Relaxed point defects in Dy2ScSi2 (P4/mbm)

Each is one defect in a periodic cell, named by the atoms that it adds and removes. Nearby atoms may have rearranged, and its site needn't be the most stable one. Unless it was free, the lattice is the bulk crystal's, which may come from another functional.

One interstitial N atom (Dy24NSc12Si24, net moment 4.7 μB), relaxed in r2SCAN with the lattice free:
61
Lattice="-7.2193 -7.2193 0 -7.2193 7.2193 0 0 0 -12.7173" pbc="T T T"
Sc -10.824 3.595 -12.689
Dy -8.477 -4.9 -10.61
Dy -5.836 -2.429 -10.61
Dy -2.409 -1.393 -10.61
Dy -9.548 -1.278 -10.61
Dy -4.88 1.248 -10.61
Dy -12.019 1.364 -10.61
Dy -8.593 2.399 -10.61
N -10.824 3.595 -10.61
Dy -5.951 4.871 -10.61
Si -6.376 -4.513 -8.463
Si -8.074 -2.754 -8.493
Si -11.694 -0.875 -8.493
Si -4.493 -0.853 -8.463
Sc -7.214 -0.015 -8.498
Si -9.935 0.823 -8.463
Si -2.735 0.845 -8.493
Si -6.354 2.725 -8.493
Sc -10.824 3.595 -8.531
Sc -3.605 3.595 -8.501
Si -8.052 4.484 -8.463
Sc -7.214 7.205 -8.498
Dy -8.491 -4.899 -6.373
Dy -5.945 -2.353 -6.369
Dy -9.55 -1.291 -6.373
Dy -2.333 -1.284 -6.369
Dy -12.095 1.254 -6.369
Dy -4.879 1.262 -6.373
Dy -8.483 2.323 -6.369
Dy -5.938 4.869 -6.373
Si -6.349 -4.494 -4.251
Si -8.082 -2.759 -4.251
Si -11.689 -0.883 -4.251
Si -4.474 -0.88 -4.251
Sc -7.214 -0.015 -4.251
Si -9.954 0.851 -4.251
Si -2.739 0.853 -4.251
Si -6.346 2.729 -4.251
Sc -10.824 3.595 -4.251
Sc -3.605 3.595 -4.251
Si -8.08 4.464 -4.251
Sc -7.214 7.205 -4.251
Dy -8.491 -4.899 -2.129
Dy -5.945 -2.353 -2.134
Dy -9.55 -1.291 -2.129
Dy -2.333 -1.284 -2.134
Dy -12.095 1.254 -2.134
Dy -4.879 1.262 -2.129
Dy -8.483 2.323 -2.134
Dy -5.938 4.869 -2.129
Si -6.376 -4.513 -0.039
Si -8.074 -2.754 -0.009
Si -11.694 -0.875 -0.009
Si -4.493 -0.853 -0.039
Sc -7.214 -0.015 -0.005
Si -9.935 0.823 -0.039
Si -2.735 0.845 -0.009
Si -6.354 2.725 -0.009
Sc -3.605 3.595 -0.002
Si -8.052 4.484 -0.039
Sc -7.214 7.205 -0.005
